Relaxed point defects in HfSn2O6 (Cmmm)

Each is one defect in a periodic cell, named by the atoms that it adds and removes. Nearby atoms may have rearranged, and its site needn't be the most stable one. Unless it was free, the lattice is the bulk crystal's, which may come from another functional.

One interstitial O atom (Hf24O145Sn48, charge -2), relaxed in r2SCAN:
217
Lattice="-3.3871 -10.1653 9.6149 10.1613 -10.1653 3.205 10.1613 10.1653 6.4099" pbc="T T T"
Hf 3.385 0.006 1.618
O 1.323 -0.007 1.654
Sn 6.762 -6.785 3.206
O 3.385 -5.45 3.216
O 6.766 -4.731 3.213
Sn 3.386 -3.383 3.212
O -0.012 -2.092 3.21
O 6.772 -2.105 3.185
O 3.395 -1.32 3.217
Hf 6.791 -0.018 3.209
O 3.394 1.327 3.218
O 8.839 -10.163 4.814
O 1.308 -6.78 4.812
Sn 3.376 -6.779 4.811
O 5.446 -6.787 4.809
O 8.083 -6.779 4.805
Sn 10.152 -6.769 4.804
O 12.221 -6.78 4.813
Sn -0.009 -3.407 4.809
O 2.065 -3.394 4.812
O 4.703 -3.394 4.812
Sn 6.775 -3.405 4.8
O 8.846 -3.39 4.801
Hf 3.393 0.005 4.83
O 5.471 -0.014 4.805
O 8.117 -0.008 4.791
O 4.698 3.39 4.806
Sn 6.767 3.405 4.807
O 8.833 3.389 4.801
O 6.761 -11.489 6.399
Hf 10.13 -10.171 6.413
O 6.765 -8.853 6.4
O 3.369 -8.092 6.418
O 10.146 -8.082 6.414
Sn -0.017 -6.788 6.412
Sn 6.766 -6.798 6.407
Sn 13.539 -6.768 6.414
O 3.382 -5.455 6.408
O 10.159 -5.449 6.403
O -0.007 -4.726 6.405
O 6.773 -4.731 6.399
O 13.531 -4.704 6.41
Sn 3.383 -3.388 6.415
Sn 10.168 -3.381 6.405
O 6.783 -2.097 6.403
O 13.595 -2.05 6.412
O 3.385 -1.324 6.422
O 10.177 -1.32 6.401
Hf 6.807 -0.007 6.407
O 10.16 1.335 6.406
O 6.773 2.082 6.404
Sn 10.153 3.394 6.407
O 6.766 4.717 6.414
O 10.149 5.45 6.4
O 10.229 8.057 6.445
O 8.08 -13.556 8.01
O 2.029 -10.175 8.027
O 4.678 -10.176 8.014
Hf 6.754 -10.167 7.992
O 8.832 -10.172 8.024
O 11.476 -10.169 8.007
O 1.307 -6.775 8.014
Sn 3.377 -6.767 8.014
O 5.449 -6.778 8.011
O 8.084 -6.774 8.01
Sn 10.153 -6.756 8.011
O 12.222 -6.779 8.013
O -1.318 -6.746 8.026
O 2.063 -3.402 8.014
O 4.707 -3.4 8.01
Sn 6.781 -3.428 8.004
O 8.852 -3.413 7.999
O 11.476 -3.382 8.01
Sn 13.548 -3.37 8.009
O 15.611 -3.423 8.016
O 5.481 0 7.993
O 8.136 -0.009 7.97
Hf 10.238 0.005 7.996
O 12.281 0.032 7.961
Sn 6.763 3.399 8.011
O 8.832 3.392 8.012
O 11.457 3.417 8.023
Sn 13.526 3.415 8.017
O 15.604 3.392 8.02
Sn 10.157 6.742 8.018
O 12.228 6.758 8.031
Hf 3.4 -0.02 8.06
O 14.861 -0.211 8.193
O 6.761 -15.608 9.611
Sn 6.754 -13.549 9.609
O 3.374 -12.278 9.616
O 10.16 -12.259 9.615
O -0.045 -11.481 9.622
O 6.749 -11.488 9.606
Hf -3.343 -10.189 9.622
Hf 3.356 -10.189 9.605
Hf 10.178 -10.171 9.619
O -0.032 -8.843 9.622
O 6.757 -8.843 9.602
O 13.55 -8.846 9.626
O 3.374 -8.094 9.615
O 10.154 -8.08 9.609
Sn -0.006 -6.776 9.622
Sn 6.766 -6.779 9.614
Sn 13.542 -6.785 9.615
O 3.383 -5.452 9.612
O 10.155 -5.447 9.617
O 6.769 -4.722 9.623
O 13.537 -4.722 9.607
Sn 3.387 -3.369 9.618
Sn 10.156 -3.379 9.613
Sn 16.926 -3.37 9.612
O 6.849 -2.11 9.575
O 13.471 -2.108 9.65
O 3.388 -1.323 9.618
O 10.154 -1.314 9.612
O 16.921 -1.324 9.61
Hf 6.839 -0.023 9.599
Hf 13.476 -0.024 9.626
O 10.155 1.315 9.616
O 16.924 1.327 9.592
O 6.772 2.079 9.615
O 13.526 2.078 9.613
Sn 10.15 3.377 9.618
O 10.152 5.442 9.622
O 5.461 -0.231 11.027
O 4.687 -16.955 11.214
Sn 6.771 -16.92 11.216
O 1.307 -13.557 11.217
Sn 3.377 -13.63 11.197
O 5.448 -13.559 11.221
O 8.078 -13.574 11.202
Sn 10.151 -13.591 11.216
O 2.066 -10.174 11.223
O 4.694 -10.174 11.207
Hf 6.763 -10.161 11.206
O 8.825 -10.176 11.173
O 11.474 -10.161 11.212
O 1.31 -6.783 11.222
Sn 3.379 -6.769 11.213
O 5.448 -6.786 11.217
O 8.085 -6.778 11.213
Sn 10.154 -6.768 11.218
O 12.221 -6.778 11.217
O 14.857 -6.777 11.219
O 4.701 -3.416 11.211
Sn 6.765 -3.365 11.219
O 8.837 -3.381 11.217
O 11.46 -3.407 11.227
Sn 13.531 -3.422 11.226
O 15.603 -3.397 11.218
O 18.246 -3.396 11.218
Hf 10.073 -0.001 11.232
O 14.83 -0.005 11.237
Hf 16.911 -0.022 11.168
O 8.84 3.409 11.209
O 8.031 0.034 11.267
O 12.176 -0.017 11.255
O 6.768 -18.251 12.816
O 6.761 -15.613 12.82
O 10.156 -14.882 12.835
Sn 6.777 -13.545 12.815
O 10.089 -12.272 12.786
O 6.803 -11.479 12.817
Hf 10.11 -10.187 12.819
O 6.792 -8.84 12.812
O 13.548 -8.838 12.843
O 3.382 -8.091 12.818
O 10.149 -8.085 12.822
Sn 6.764 -6.768 12.815
Sn 13.536 -6.787 12.82
O 3.381 -5.459 12.815
O 10.15 -5.449 12.818
O 16.918 -5.449 12.82
O 6.773 -4.701 12.813
O 13.534 -4.737 12.817
Sn 3.38 -3.397 12.818
Sn 10.146 -3.384 12.823
Sn 16.923 -3.383 12.816
O 6.72 -2.052 12.819
O 13.527 -2.113 12.843
O 10.132 -1.323 12.828
Hf 13.501 -0.026 12.822
Hf 6.453 0.091 12.818
O 10.148 1.326 12.825
O 11.482 -10.381 14.249
O 8.091 -13.556 14.42
O 12.228 -13.586 14.415
Sn 10.164 -13.532 14.431
Hf 6.85 -10.153 14.429
Sn 10.139 -6.752 14.422
O 12.217 -6.774 14.418
O 14.847 -6.791 14.426
Sn 16.929 -6.759 14.42
O 8.072 -6.75 14.411
Sn 13.531 -3.464 14.443
O 4.696 -3.418 14.426
Sn 6.759 -3.369 14.415
O 8.83 -3.39 14.42
O 11.46 -3.398 14.429
O 15.604 -3.401 14.418
O 8.026 0.035 14.377
Hf 10.072 0.004 14.417
O 8.898 -10.128 14.471
Hf 13.559 -10.103 14.505
O 13.532 -11.531 16.025
Hf 10.48 -10.063 16.029
O 14.684 -9.078 16.025
O 12.437 -9.032 16.026
O 10.005 -8.044 16.028
O 17.08 -8.047 16.025
Sn 13.523 -7.01 16.026
O 10.142 -5.437 16.027
O 13.537 -4.8 16.025
Sn 10.141 -3.379 16.03
Hf 13.549 -10.103 17.545
O 15.612 -10.404 17.812
